Relaxed structures: FeNi6Ag

In FeNi6Ag, one Fe atom in 4 was replaced by Al or Cr. All runs used one cell of 32 atoms, in which the atoms and the lattice relaxed.

FeNi6Ag (P4/mmm), spin-polarized, relaxed in PBEsol:
{"group": "P4/mmm", "cell": {"a": 3.561, "c": 7.098}, "sites": [["Ag", "1b", 0, 0, 0.5], ["Fe", "1a", 0, 0, 0], ["Ni", "1c", 0.5, 0.5, 0], ["Ni", "1d", 0.5, 0.5, 0.5], ["Ni", "4i", 0, 0.5, 0.2351]]}

Al substituting for Fe in FeNi6Ag (P4/mmm), 1 in 4, spin-polarized, relaxed in PBEsol:
{"group": "I4/mmm", "cell": {"a": 7.125, "c": 14.228}, "sites": [["Ag", "4d", 0, 0.5, 0.25], ["Ag", "4e", 0, 0, 0.2493], ["Al", "2a", 0, 0, 0], ["Fe", "2b", 0, 0, 0.5], ["Fe", "4c", 0, 0.5, 0], ["Ni", "8f", 0.25, 0.25, 0.25], ["Ni", "8h", 0.2477, 0.2477, 0.5], ["Ni", "16n", 0, 0.2495, 0.3819], ["Ni", "16n", 0, 0.2517, 0.1181]]}

Cr substituting for Fe in FeNi6Ag (P4/mmm), 1 in 4, spin-polarized, relaxed in PBEsol:
{"group": "I4/mmm", "cell": {"a": 7.122, "c": 14.182}, "sites": [["Ag", "4d", 0, 0.5, 0.25], ["Ag", "4e", 0, 0, 0.2507], ["Cr", "2a", 0, 0, 0], ["Fe", "2b", 0, 0, 0.5], ["Fe", "4c", 0, 0.5, 0], ["Ni", "8f", 0.25, 0.25, 0.25], ["Ni", "8h", 0.2487, 0.2487, 0], ["Ni", "16n", 0, 0.2484, 0.1174], ["Ni", "16n", 0, 0.2501, 0.3829]]}
